Relaxed point defects in Sr8Ga16S31 (P1)

Each is one defect in a periodic cell, named by the atoms that it adds and removes. Nearby atoms may have rearranged, and its site needn't be the most stable one. Unless it was free, the lattice is the bulk crystal's, which may come from another functional.

One Ga vacancy (Ga15S31Sr8, charge +1), loosely relaxed in r2SCAN:
54
Lattice="11.8966 -0.002 -0.0004 -5.7573 10.5288 0.0004 -3.0743 -5.2594 10.5071" pbc="T T T"
S 4.569 2.753 0.849
S 1.6 7.885 0.946
S -4.363 7.952 0.892
S 1.191 2.459 2.522
S 7.715 4.223 2.544
S 10.575 -0.932 2.589
S 4.154 -0.414 2.586
S 7.35 0.607 2.624
Ga 3.405 1.77 2.568
Ga 5.484 3.923 2.584
S 1.796 4.48 2.627
S 4.571 6.023 2.635
S -1.578 6.373 2.627
Ga 0.635 6.665 2.632
Ga 6.077 7.663 2.647
Ga -2.883 8.289 2.626
Ga 2.613 9.059 2.65
Ga 8.637 2.284 3.216
S 4.563 2.728 4.313
S 1.628 7.853 4.343
S -4.34 7.998 4.357
S -1.61 2.666 4.466
Sr 5.825 -0.007 5.251
Sr -0.118 0.163 5.253
Sr -2.895 5.293 5.266
Sr 3.078 5.281 5.325
S 2.885 0.086 6.13
S -3.072 0.015 6.201
S -5.885 5.34 6.173
S 0.056 5.342 6.181
S 0.083 -1.58 7.831
Ga 2.37 -1.381 7.841
S 5.724 1.738 7.848
Ga -0.579 -3.718 7.882
Ga 5.344 -3.745 7.897
S 3.062 -3.521 7.857
S 9.024 -3.532 7.943
Ga -3.575 -1.399 7.916
Ga -2.534 1.483 7.896
Ga 3.44 1.489 7.854
S -0.244 1.738 7.89
S -3.203 3.627 7.934
S 2.733 3.619 7.888
Ga -5.478 3.878 7.886
Ga 0.442 3.874 7.896
S 6.036 -1.613 7.974
S -3.041 0.031 9.64
S 2.935 0.045 9.558
S 0.057 5.347 9.643
S -5.913 5.359 9.609
Sr 3.055 5.212 10.407
Sr 2.795 -5.195 10.485
Sr -0.006 0.05 10.457
Sr -6.022 0.194 10.472

One Ga vacancy (Ga15S31Sr8, charge +3), loosely relaxed in r2SCAN:
54
Lattice="11.8966 -0.002 -0.0004 -5.7573 10.5288 0.0004 -3.0743 -5.2594 10.5071" pbc="T T T"
S 4.592 2.72 0.885
S -4.426 7.902 0.914
S 1.616 7.937 0.95
S -0.141 3.234 2.155
S 10.58 -0.914 2.607
S 4.365 -0.676 2.61
Ga 4.033 1.489 2.624
Ga 5.477 3.961 2.636
Ga 5.987 7.645 2.646
Ga -2.96 8.224 2.633
S 7.377 0.665 2.661
S 7.727 4.296 2.671
S 1.339 4.528 2.678
S 4.462 5.979 2.661
S -1.612 6.384 2.658
Ga 0.584 6.806 2.654
Ga 2.633 9.086 2.66
Ga 8.684 2.346 3.05
S -1.151 2.622 3.934
S 4.575 2.705 4.378
S 1.644 7.918 4.364
S -4.409 7.957 4.363
Sr -2.909 5.448 5.337
Sr -0.072 -0.069 5.373
Sr 5.893 -0.076 5.389
Sr 3.034 5.35 5.387
S 2.917 0.039 6.155
S -3.017 0.052 6.18
S -5.903 5.327 6.181
S 0.049 5.332 6.169
S -0.218 1.729 7.85
S -3.187 3.618 7.8
S 2.762 3.595 7.841
Ga -0.556 -3.761 7.926
Ga 5.395 -3.751 7.906
S 3.113 -3.518 7.901
S 0.121 -1.627 7.933
Ga -3.52 -1.386 7.926
Ga 2.407 -1.39 7.898
Ga -2.497 1.493 7.904
Ga 3.46 1.463 7.874
S 5.743 1.715 7.885
Ga -5.475 3.853 7.878
Ga 0.478 3.86 7.878
S 9.054 -3.524 7.968
S 6.095 -1.625 8.016
S 2.937 0.045 9.605
S -3.016 0.066 9.637
S -5.88 5.303 9.639
S 0.09 5.321 9.633
Sr 3.051 5.134 10.357
Sr -2.89 5.232 10.373
Sr -0.036 0.1 10.452
Sr -5.983 0.186 10.487

One Ga vacancy (Ga15S31Sr8, charge -3), relaxed in r2SCAN:
54
Lattice="11.8966 -0.002 -0.0004 -5.7573 10.5288 0.0004 -3.0743 -5.2594 10.5071" pbc="T T T"
Sr -0.014 0.129 0.147
Sr 5.949 0.12 0.083
Sr -2.97 5.298 0.155
Sr 2.907 5.292 0.162
S 4.464 2.723 0.902
S -4.363 7.971 0.908
S 1.551 7.986 0.918
Ga -2.373 2.4 2.269
S 1.242 1.188 2.525
Ga 8.239 -1.297 2.624
S 10.495 -1.014 2.606
S 4.404 -0.563 2.624
S 7.481 0.805 2.591
Ga 3.383 1.531 2.588
Ga 5.471 3.89 2.617
S 7.63 4.293 2.58
S 1.456 4.652 2.666
S 4.537 6.017 2.661
S -1.579 6.437 2.656
Ga 0.691 6.703 2.66
Ga 6.072 7.639 2.657
Ga -2.874 8.325 2.653
S 4.431 2.703 4.315
S -4.356 8.012 4.373
S 1.58 8.022 4.377
S -1.75 2.6 4.504
Sr -0.048 0.342 5.033
Sr -2.925 5.127 5.121
Sr 5.98 0.167 5.16
Sr 2.914 5.293 5.153
S -3.025 0.018 6.216
S 2.931 0.094 6.176
S -5.954 5.325 6.18
S 0.006 5.355 6.204
S 0.063 -1.561 7.848
Ga -0.595 -3.707 7.884
Ga 5.336 -3.718 7.908
S 3.051 -3.498 7.871
Ga -3.58 -1.373 7.928
Ga 2.345 -1.356 7.873
Ga -2.505 1.513 7.866
Ga 3.446 1.517 7.898
S -0.218 1.743 7.928
S 5.734 1.748 7.927
S -3.2 3.657 7.947
S 2.748 3.657 7.918
Ga -5.48 3.895 7.913
Ga 0.454 3.888 7.918
S 9.007 -3.518 7.966
S 6.025 -1.582 7.967
S -3.081 0.095 9.628
S 2.882 0.075 9.597
S -5.892 5.377 9.614
S 0.066 5.368 9.638

One Ga vacancy (Ga15S31Sr8, charge +2, atomic moments summing to 0.6 μB), relaxed in r2SCAN:
54
Lattice="11.8966 -0.002 -0.0004 -5.7573 10.5288 0.0004 -3.0743 -5.2594 10.5071" pbc="T T T"
S 4.502 2.762 0.895
S -4.375 7.922 0.893
S 1.602 7.941 0.903
S 1.087 2.706 2.346
S 10.594 -0.956 2.588
S 4.11 -0.397 2.6
S 7.366 0.617 2.638
Ga 3.377 1.778 2.623
Ga 5.477 3.894 2.642
S 7.727 4.184 2.638
S -1.587 6.388 2.614
Ga 0.592 6.799 2.586
Ga 6.075 7.627 2.646
Ga -2.909 8.289 2.624
Ga 2.633 9.075 2.632
S 1.737 4.584 2.733
S 4.566 5.991 2.653
Ga 8.741 2.244 3.125
S -1.311 2.583 4.182
S 1.63 7.876 4.319
S 4.475 2.742 4.366
S -4.346 7.956 4.363
Sr -0.14 -0.009 5.335
Sr 5.809 -0.007 5.274
Sr -2.866 5.318 5.278
Sr 3.11 5.354 5.405
S 2.872 0.063 6.144
S -3.079 0.04 6.202
S -5.865 5.347 6.186
S 0.065 5.344 6.168
S 5.721 1.726 7.849
Ga -0.568 -3.741 7.917
Ga 5.354 -3.747 7.893
S 3.071 -3.531 7.862
S 0.094 -1.606 7.904
Ga -3.576 -1.386 7.926
Ga 2.38 -1.396 7.863
Ga -2.527 1.483 7.918
Ga 3.438 1.47 7.86
S -0.245 1.729 7.868
S -3.197 3.623 7.881
S 2.725 3.595 7.86
Ga -5.479 3.862 7.883
Ga 0.436 3.865 7.879
S 9.035 -3.516 7.977
S 6.04 -1.614 7.968
S 2.937 0.034 9.577
S -5.924 5.319 9.626
S 0.045 5.333 9.63
S -3.037 0.038 9.655
Sr 0.01 0.107 10.447
Sr 3.019 5.124 10.354
Sr 2.779 -5.186 10.463
Sr 5.867 0.177 10.467

One S vacancy (Ga16S30Sr8, charge +4), loosely relaxed in r2SCAN:
54
Lattice="11.8966 -0.002 -0.0004 -5.7573 10.5288 0.0004 -3.0743 -5.2594 10.5071" pbc="T T T"
Sr 2.943 5.34 0.009
S 1.558 7.952 0.949
S 4.472 2.744 1.003
S -4.399 7.904 1.008
S 10.518 -0.957 2.622
S 4.393 -0.604 2.602
S 7.353 0.663 2.6
S 1.23 1.122 2.569
Ga 3.48 1.479 2.628
S 7.627 4.301 2.631
Ga 5.382 3.916 2.721
S 1.581 4.75 2.684
S 4.525 6.019 2.684
S -1.602 6.346 2.675
Ga 0.571 6.854 2.694
Ga 6.028 7.671 2.736
Ga -2.853 8.268 2.676
Ga 2.587 9.074 2.651
Ga 8.593 2.36 3.02
Ga 0.306 3.061 3.031
S -1.509 2.728 4.283
S 4.354 2.647 4.446
S 1.6 7.984 4.398
S -4.302 8.025 4.469
Sr -0.202 0.062 5.238
Sr 5.935 -0.065 5.266
Sr -2.922 5.369 5.322
Sr 3.021 5.499 5.375
S 2.885 0.101 6.001
S 0.033 5.375 6.126
S -3.06 0.082 6.201
S -5.916 5.369 6.177
Ga 3.69 1.977 6.948
Ga 2.166 -1.725 7.084
S 5.733 1.774 7.813
S 2.714 3.706 7.84
Ga 0.397 3.897 7.842
Ga -0.627 -3.736 7.926
Ga 5.428 -3.707 7.866
S 3.11 -3.512 7.884
S 0.09 -1.576 7.86
Ga -3.593 -1.336 7.926
Ga -2.48 1.521 7.9
S -0.19 1.733 7.867
S -3.153 3.656 7.873
Ga -5.421 3.924 7.877
S 8.999 -3.465 8.034
S 6.015 -1.55 8.015
S -3.05 0.103 9.645
S -5.893 5.342 9.626
S 0.067 5.363 9.592
Sr 2.815 -5.206 10.459
Sr -5.941 0.311 10.49
Sr 3.073 5.138 10.45

One S vacancy (Ga16S30Sr8, charge -2), relaxed in r2SCAN:
54
Lattice="11.8966 -0.002 -0.0004 -5.7573 10.5288 0.0004 -3.0743 -5.2594 10.5071" pbc="T T T"
Sr 5.905 0.11 0.027
Sr -0.066 0.172 0.146
Sr 3.008 5.323 0.063
Sr -2.913 5.193 0.215
S 4.475 2.728 0.913
S -4.382 7.946 0.89
S 1.556 7.968 0.88
S 10.482 -1.038 2.602
S 4.308 -0.509 2.603
S 7.27 0.681 2.615
S 1.144 1.354 2.578
Ga 3.353 1.601 2.605
Ga -2.494 1.973 2.586
Ga -0.494 3.458 2.636
Ga 5.551 3.825 2.649
S 1.627 4.747 2.649
Ga 0.675 6.767 2.64
Ga 6.05 7.614 2.632
Ga -2.914 8.342 2.623
Ga 2.464 9.192 2.616
S 7.759 4.075 2.685
S 4.591 5.933 2.659
S -1.584 6.466 2.659
S 4.425 2.701 4.342
S -4.378 8.014 4.369
S 1.585 7.989 4.377
Sr -0.084 0.236 5.047
Sr -2.941 5.262 5.113
Sr 5.891 0.105 5.197
Sr 2.99 5.317 5.234
S -3.027 0.094 6.155
S 2.898 0.125 6.173
S -5.924 5.328 6.169
S 0.001 5.314 6.152
S 3.068 -3.499 7.812
S 0.082 -1.564 7.823
S -0.213 1.742 7.84
S -3.189 3.666 7.847
Ga -0.586 -3.709 7.873
Ga 5.361 -3.716 7.858
S 9.019 -3.498 7.917
S 6.042 -1.572 7.924
Ga 2.369 -1.357 7.853
Ga -3.563 -1.347 7.876
Ga -2.504 1.517 7.891
Ga 3.461 1.525 7.914
S 5.746 1.736 7.942
Ga -5.48 3.882 7.899
Ga 0.462 3.888 7.909
S 2.756 3.665 7.952
S 2.923 0.045 9.593
S -3.048 0.076 9.613
S -5.909 5.372 9.601
S 0.058 5.385 9.615

One S vacancy (Ga16S30Sr8, charge -4), loosely relaxed in r2SCAN:
54
Lattice="11.8966 -0.002 -0.0004 -5.7573 10.5288 0.0004 -3.0743 -5.2594 10.5071" pbc="T T T"
Sr 3.012 5.302 0.044
Sr 8.865 5.122 0.215
S 4.456 2.721 0.944
S -4.355 7.896 0.872
S 1.551 7.959 0.939
Ga 9.061 2.201 2.089
Ga -0.283 3.322 2.09
S 1.21 1.204 2.523
Ga 8.238 -1.325 2.647
S 10.483 -0.98 2.559
S 4.348 -0.594 2.594
Ga 3.394 1.525 2.59
Ga 6.037 7.63 2.618
Ga -2.904 8.278 2.626
S 7.264 0.688 2.732
Ga 5.419 3.905 2.658
S 7.591 4.267 2.724
S 4.486 6.026 2.655
S -1.578 6.387 2.696
Ga 0.671 6.746 2.695
S 1.602 4.716 2.786
S -1.538 2.691 4.155
S -4.392 8.011 4.32
S 4.402 2.684 4.352
S 1.592 7.998 4.408
Sr -0.03 0.276 5.11
Sr 5.779 0.044 5.265
Sr -2.965 5.136 5.259
Sr 3.056 5.329 5.379
S 2.88 0.004 6.108
S -5.939 5.515 6.109
S -3.089 0.153 6.219
S 0.065 5.354 6.222
S 0.064 -1.521 7.832
Ga -0.542 -3.697 7.889
Ga 5.353 -3.724 7.927
S 3.079 -3.471 7.855
Ga -3.548 -1.287 7.935
Ga 2.363 -1.293 7.881
Ga -2.464 1.632 7.904
S -0.173 1.752 7.898
Ga -5.775 3.656 7.921
S -3.17 3.717 7.924
Ga 0.602 3.88 7.935
S 9.024 -3.425 7.963
S 6.052 -1.562 7.985
Ga 4.091 1.385 7.956
S 2.855 3.599 7.956
S -3.08 0.187 9.633
S 2.87 -0.07 9.709
S 0.093 5.36 9.653
S -5.886 5.559 9.692
Sr -3.013 -5.189 10.5
Sr 2.802 -5.17 10.484

One S vacancy (Ga16S30Sr8, charge -1, atomic moments summing to 0.4 μB), loosely relaxed in r2SCAN:
54
Lattice="11.8966 -0.002 -0.0004 -5.7573 10.5288 0.0004 -3.0743 -5.2594 10.5071" pbc="T T T"
Sr 5.904 0.098 0.027
Sr -0.03 0.116 0.112
Sr -2.966 5.329 0.12
Sr 2.988 5.312 0.066
S 4.461 2.719 0.915
S -4.384 7.975 0.895
S 1.558 7.957 0.895
Ga 9.305 2.151 2.157
S 10.496 -1.007 2.613
S 4.324 -0.515 2.612
S 7.372 0.73 2.596
S 1.151 1.302 2.622
Ga 3.368 1.595 2.623
Ga 5.538 3.828 2.633
S 7.753 4.127 2.634
S 4.576 5.935 2.649
S -1.595 6.441 2.648
Ga 0.652 6.77 2.649
Ga 6.035 7.622 2.625
Ga -2.901 8.334 2.628
Ga 2.493 9.189 2.611
S 1.528 4.698 2.666
Ga -0.407 3.276 3.067
S 4.437 2.71 4.341
S -4.378 7.985 4.362
S 1.585 8.002 4.364
Sr -0.032 0.108 5.141
Sr -2.971 5.314 5.146
Sr 5.911 0.119 5.193
Sr 2.992 5.33 5.233
S -3.012 0.092 6.158
S 2.918 0.1 6.171
S -5.93 5.334 6.168
S 0.003 5.321 6.157
S 3.065 -3.497 7.833
S 0.086 -1.568 7.846
S -0.215 1.744 7.85
S -3.189 3.662 7.838
Ga -0.589 -3.711 7.88
Ga 5.352 -3.716 7.865
S 9.017 -3.494 7.929
S 6.042 -1.576 7.917
Ga 2.375 -1.355 7.873
Ga -3.566 -1.347 7.874
Ga -2.503 1.517 7.894
Ga 3.45 1.525 7.897
S 5.738 1.74 7.918
S 2.761 3.667 7.931
Ga -5.479 3.883 7.891
Ga 0.473 3.884 7.9
S -3.061 0.078 9.61
S 2.905 0.07 9.597
S -5.901 5.365 9.602
S 0.061 5.374 9.609

One interstitial Sr atom (Ga16S31Sr9, charge +1, atomic moments summing to 0.6 μB), relaxed in r2SCAN:
56
Lattice="11.8966 -0.002 -0.0004 -5.7573 10.5288 0.0004 -3.0743 -5.2594 10.5071" pbc="T T T"
Sr -0.025 0.052 0.049
Sr 5.937 0.112 0.043
Sr -2.972 5.346 0.105
Sr 3.008 5.351 0.051
S 4.463 2.74 0.876
S -4.422 7.941 0.869
S 1.575 8.003 0.916
Ga 9.184 2.286 2.134
Ga -0.221 3.184 2.379
S 1.2 1.244 2.547
S 10.488 -0.951 2.619
S 4.315 -0.541 2.555
Ga 3.413 1.583 2.569
Ga 5.445 3.93 2.557
S -1.583 6.461 2.594
Ga 0.655 6.777 2.614
Ga 6.019 7.672 2.636
Ga -2.936 8.335 2.56
S 7.663 4.253 2.686
S 1.519 4.689 2.687
S 4.516 6.016 2.67
Ga 2.518 9.179 2.661
S 7.366 0.735 2.758
S 4.492 2.683 4.308
S -1.579 2.768 4.336
S -4.367 8.064 4.326
S 1.63 7.916 4.368
Sr 7.482 2.536 5.117
Sr 5.616 -0.423 5.246
Sr -0.087 0.228 5.153
Sr -2.738 5.629 5.213
Sr 3.03 5.3 5.292
S -3.066 0.058 6.227
S 2.853 0.102 6.185
S -5.852 5.31 6.184
S 0.087 5.387 6.244
S 0.072 -1.562 7.846
S 5.753 1.741 7.82
S -3.207 3.632 7.791
Ga -0.566 -3.701 7.897
S 3.087 -3.477 7.91
S 9.038 -3.51 7.932
Ga 2.343 -1.346 7.912
Ga 3.45 1.519 7.89
S -0.201 1.742 7.909
S 2.777 3.658 7.925
Ga 0.486 3.881 7.941
Ga 5.377 -3.737 7.986
S 6.05 -1.6 8.037
Ga -3.565 -1.376 7.96
Ga -2.466 1.495 7.97
Ga -5.507 3.906 7.991
S 2.924 0.082 9.607
S -5.883 5.391 9.645
S -3.045 0.07 9.67
S 0.066 5.334 9.688

One interstitial Ga atom (Ga17S31Sr8, charge +1), relaxed in r2SCAN:
56
Lattice="11.8966 -0.002 -0.0004 -5.7573 10.5288 0.0004 -3.0743 -5.2594 10.5071" pbc="T T T"
Sr 2.99 5.351 0.023
Sr -2.978 5.476 0.019
S 4.44 2.725 0.871
S -4.398 7.972 0.913
S 1.546 7.99 0.933
Ga 9.306 2.419 2.216
S 10.516 -0.98 2.618
S 4.345 -0.522 2.611
S 7.58 0.842 2.563
S 1.188 1.172 2.556
Ga 3.419 1.588 2.585
Ga 5.458 3.87 2.566
S 7.712 4.212 2.601
S 1.39 4.653 2.632
S -1.628 6.434 2.649
Ga 0.58 6.814 2.644
Ga -2.912 8.342 2.63
Ga 2.553 9.165 2.632
Ga -0.166 3.019 2.652
S 4.54 5.971 2.654
Ga 6.033 7.643 2.652
S 4.463 2.698 4.301
S -4.376 8.025 4.362
S 1.58 7.995 4.354
S -1.549 2.719 4.488
Ga 7.731 2.437 4.759
Sr 5.763 -0.057 5.322
Sr -0.08 0.1 5.25
Sr 3.003 5.331 5.291
Sr -2.9 5.473 5.301
S -3.048 0.048 6.221
S 2.871 0.095 6.19
S -5.917 5.353 6.167
S 0.041 5.392 6.22
Ga -0.589 -3.709 7.895
Ga 5.353 -3.711 7.949
S 3.067 -3.479 7.916
S 9.013 -3.509 7.944
S 0.068 -1.564 7.883
Ga -3.578 -1.375 7.948
Ga 2.349 -1.347 7.913
Ga -2.505 1.513 7.936
Ga 3.428 1.522 7.903
S -0.226 1.757 7.917
S 5.716 1.753 7.886
S -3.195 3.654 7.892
S 2.741 3.655 7.89
Ga -5.483 3.893 7.881
Ga 0.455 3.9 7.925
S 6.036 -1.578 8.02
S 2.892 0.088 9.619
S -5.905 5.357 9.605
S -3.065 0.077 9.656
S 0.057 5.369 9.671
Sr 2.812 -5.175 10.496
Sr 3.055 5.248 10.483

One interstitial Ga atom (Ga17S31Sr8, charge +3), relaxed in r2SCAN:
56
Lattice="11.8966 -0.002 -0.0004 -5.7573 10.5288 0.0004 -3.0743 -5.2594 10.5071" pbc="T T T"
Sr -2.917 5.474 0.009
S -4.385 7.969 0.838
S 4.464 2.725 0.853
S 1.516 7.949 0.898
S 1.218 1.13 2.434
S 10.479 -0.954 2.509
Ga 3.458 1.449 2.455
S 4.395 -0.611 2.55
S 7.341 0.708 2.558
Ga 5.344 3.937 2.554
S 7.598 4.282 2.649
S 4.516 6.047 2.586
S -1.637 6.359 2.635
Ga 0.549 6.818 2.649
Ga 6.044 7.683 2.571
Ga -2.889 8.285 2.576
Ga 2.537 9.108 2.575
S 1.541 4.741 2.659
Ga 8.64 2.366 3.032
Ga 0.589 2.977 3.593
S 4.34 2.64 4.29
S -4.378 8.014 4.293
S 1.532 8.048 4.335
S -1.534 2.684 4.365
Sr -0.222 -0.084 5.17
Sr 3.055 5.665 5.224
Sr 5.874 0.033 5.255
Sr -2.951 5.448 5.266
Ga 2.14 2.397 5.521
S -5.932 5.37 6.135
S -3.084 0.061 6.16
S 2.908 0.171 6.168
S 0.043 5.406 6.16
S 2.692 3.554 7.585
S 3.065 -3.449 7.831
S -0.236 1.755 7.816
S -3.175 3.671 7.81
Ga -5.452 3.93 7.846
Ga -0.596 -3.705 7.872
Ga 5.357 -3.676 7.89
S 9.009 -3.483 7.943
S 0.042 -1.546 7.852
Ga -3.592 -1.345 7.9
Ga -2.535 1.517 7.857
S 5.792 1.767 7.877
Ga 0.325 3.921 7.872
S 6.022 -1.547 7.977
Ga 2.29 -1.359 7.95
Ga 3.573 1.477 8.024
S -3.062 0.1 9.603
S 2.902 0.064 9.636
S -5.901 5.368 9.578
S 0.076 5.376 9.609
Sr 2.817 -5.205 10.401
Sr 3.071 5.232 10.402
Sr -0.135 0.096 10.488

One interstitial Ga atom (Ga17S31Sr8, charge -1), relaxed in r2SCAN:
56
Lattice="11.8966 -0.002 -0.0004 -5.7573 10.5288 0.0004 -3.0743 -5.2594 10.5071" pbc="T T T"
Sr -0.018 0.029 0.057
Sr 5.887 0.098 0.062
Sr 2.997 5.364 0.091
Sr -2.915 5.304 0.173
S 4.431 2.747 0.886
S -4.39 7.936 0.933
S 1.543 8.007 0.968
Ga 9.271 2.066 1.861
Ga -0.281 3.461 2.026
S 1.13 1.324 2.465
S 10.481 -0.971 2.623
S 4.295 -0.503 2.643
Ga 3.327 1.604 2.568
Ga 5.413 3.895 2.62
S 7.635 4.144 2.628
S 7.325 0.704 2.735
S 4.53 6.024 2.699
S -1.59 6.457 2.696
Ga 0.653 6.801 2.712
Ga 6.04 7.662 2.677
Ga -2.912 8.342 2.653
Ga 2.5 9.167 2.715
S 1.577 4.76 2.765
S -1.625 2.667 4.167
S 4.361 2.714 4.313
S -4.377 8.045 4.39
S 1.575 7.999 4.451
Ga 7.882 2.4 4.605
Sr -0.054 0.27 5.107
Sr -2.903 5.359 5.236
Sr 5.812 0.069 5.325
Sr 3.013 5.34 5.321
S -3.007 0.012 6.242
S 2.892 0.109 6.221
S -5.903 5.337 6.195
S 0.036 5.361 6.222
Ga -0.561 -3.718 7.919
Ga 5.357 -3.729 7.95
S 3.071 -3.49 7.9
S 0.073 -1.567 7.872
Ga 2.347 -1.354 7.918
Ga -2.491 1.51 7.921
S -0.207 1.731 7.895
S 2.754 3.648 7.945
S -3.164 3.659 7.931
Ga -5.451 3.866 7.893
Ga 0.46 3.873 7.925
S 9.036 -3.519 7.991
S 6.059 -1.598 8.037
Ga -3.55 -1.381 7.98
Ga 3.452 1.514 7.954
S 5.737 1.73 7.986
S 2.915 0.056 9.645
S -5.884 5.337 9.621
S -3.027 0.098 9.666
S 0.045 5.325 9.658

One interstitial Ga atom (Ga17S31Sr8, charge -3), loosely relaxed in r2SCAN:
56
Lattice="11.8966 -0.002 -0.0004 -5.7573 10.5288 0.0004 -3.0743 -5.2594 10.5071" pbc="T T T"
Sr -2.968 5.327 0.105
Ga -1.473 2.368 0.582
S 4.487 2.737 0.944
S -4.325 7.931 0.945
S 1.612 8.018 0.887
Ga -0.069 3.181 2.307
Ga 8.943 2.495 2.384
S 10.559 -0.96 2.525
Ga 8.329 -1.283 2.607
S 4.467 -0.589 2.621
S 7.367 0.784 2.62
S 1.353 1.153 2.629
Ga 0.687 6.807 2.621
Ga 3.51 1.511 2.669
Ga 5.397 3.941 2.672
S 7.56 4.401 2.722
S 1.634 4.743 2.688
S 4.498 6.06 2.653
S -1.546 6.426 2.66
Ga 6.069 7.666 2.674
Ga -2.84 8.323 2.667
S -1.488 2.814 4.207
S 1.634 8.025 4.317
S 4.471 2.724 4.385
S -4.33 8.026 4.385
Sr -0.15 0.254 5.107
Sr -2.904 5.265 5.216
Sr 6.064 0.128 5.272
Sr 3.017 5.388 5.283
S -2.987 0.138 5.958
S 2.96 0.072 6.149
S 0.038 5.381 6.105
S -5.894 5.337 6.165
Ga -2.546 1.382 7.694
Ga 5.345 -3.692 7.827
S 3.05 -3.513 7.846
S 9.079 -3.483 7.774
S 0.106 -1.559 7.841
S 6.024 -1.573 7.766
Ga 2.377 -1.359 7.848
S -0.223 1.724 7.82
S -3.145 3.609 7.847
S 2.729 3.619 7.833
Ga 0.412 3.868 7.813
Ga -0.576 -3.696 7.867
Ga 3.461 1.503 7.856
S 5.741 1.765 7.944
Ga -5.399 3.888 7.876
Ga -3.934 -1.887 9.059
S 0.087 5.354 9.526
S 2.898 0.077 9.58
S -3.036 0.201 9.584
S -5.785 5.384 9.586
Sr -8.701 5.206 10.429
Sr 2.912 -5.16 10.493
Sr -0.112 0.098 10.502

One interstitial Ga atom (Ga17S31Sr8, charge +2, atomic moments summing to 0.6 μB), relaxed in r2SCAN:
56
Lattice="11.8966 -0.002 -0.0004 -5.7573 10.5288 0.0004 -3.0743 -5.2594 10.5071" pbc="T T T"
Sr -2.917 5.476 0.006
S 4.449 2.729 0.817
S -4.385 7.981 0.848
S 1.531 7.981 0.878
S 10.488 -0.937 2.533
S 7.301 0.702 2.534
S 1.208 1.198 2.469
Ga 3.442 1.494 2.457
Ga 5.372 3.954 2.5
S 4.371 -0.583 2.558
S 7.615 4.312 2.563
S 1.531 4.774 2.569
S 4.511 6.061 2.556
S -1.63 6.396 2.631
Ga 0.565 6.836 2.621
Ga 6.038 7.687 2.575
Ga -2.902 8.309 2.591
Ga 2.541 9.136 2.574
Ga 8.531 2.377 3.159
Ga 0.565 3.082 3.682
S 4.403 2.69 4.249
S -4.389 8.005 4.305
S 1.541 8.051 4.325
S -1.6 2.684 4.402
Sr -0.175 -0.032 5.178
Sr 5.859 0.041 5.244
Sr -2.949 5.407 5.25
Sr 3.042 5.616 5.185
Ga 2.215 2.384 5.499
S -5.936 5.353 6.129
S -3.081 0.043 6.15
S 2.917 0.075 6.217
S 0.055 5.397 6.161
S 2.723 3.568 7.685
S 0.066 -1.571 7.849
Ga -2.534 1.507 7.84
S -0.235 1.754 7.818
S -3.195 3.653 7.819
Ga -5.474 3.909 7.845
Ga -0.598 -3.714 7.862
Ga 5.356 -3.697 7.895
S 3.065 -3.526 7.861
S 9.006 -3.503 7.921
Ga -3.591 -1.363 7.887
S 5.768 1.75 7.873
Ga 0.381 3.911 7.872
S 6.022 -1.563 7.976
Ga 2.335 -1.415 7.961
Ga 3.533 1.446 8.024
S -3.06 0.089 9.587
S -5.908 5.359 9.572
S 0.086 5.364 9.614
S 2.908 0.033 9.662
Sr -2.956 5.307 10.408
Sr 3.08 5.257 10.439
Sr -0.12 0.101 10.459

One interstitial Ga atom (Ga17S31Sr8, charge -2, atomic moments summing to 0.4 μB), relaxed in r2SCAN:
56
Lattice="11.8966 -0.002 -0.0004 -5.7573 10.5288 0.0004 -3.0743 -5.2594 10.5071" pbc="T T T"
Sr 8.885 5.415 0.042
Ga -1.458 2.658 0.604
S 4.482 2.732 0.931
S -4.339 7.985 0.922
S 1.598 7.993 0.889
Ga 8.937 2.419 2.425
Ga 0.058 3.051 2.397
S 10.536 -0.942 2.531
S 4.466 -0.601 2.622
S 7.367 0.753 2.61
S 4.525 6.059 2.637
S -1.563 6.404 2.637
Ga 0.663 6.787 2.622
Ga 6.064 7.687 2.645
Ga 2.558 9.202 2.608
S 1.372 1.084 2.658
Ga 3.539 1.508 2.654
Ga 5.419 3.934 2.651
S 7.596 4.353 2.671
S 1.626 4.719 2.693
Ga -2.845 8.315 2.655
S -1.458 2.776 4.195
S 1.625 7.994 4.322
S 4.481 2.722 4.366
S -4.343 8.007 4.361
Sr -0.154 0.201 5.165
Sr -2.905 5.256 5.203
Sr 6.058 0.119 5.27
Sr 3.019 5.369 5.276
S -2.992 0.141 5.983
S 2.949 0.077 6.147
S 0.033 5.363 6.142
S -5.893 5.34 6.156
Ga -2.55 1.41 7.702
Ga 5.327 -3.692 7.841
S 3.039 -3.511 7.84
S 9.08 -3.512 7.785
S 0.097 -1.554 7.846
S 6.023 -1.574 7.778
Ga 2.373 -1.355 7.847
S -3.155 3.626 7.848
Ga -0.557 -3.697 7.86
Ga 3.447 1.511 7.852
S -0.227 1.747 7.851
S 5.732 1.77 7.912
S 2.741 3.638 7.868
Ga -5.413 3.894 7.871
Ga 0.44 3.881 7.858
Ga -3.896 -1.857 8.949
S 2.889 0.082 9.576
S -3.051 0.202 9.582
S -5.807 5.384 9.586
S 0.09 5.389 9.568
Sr -8.721 5.29 10.443
Sr 2.891 -5.177 10.482
Sr -0.108 0.099 10.503
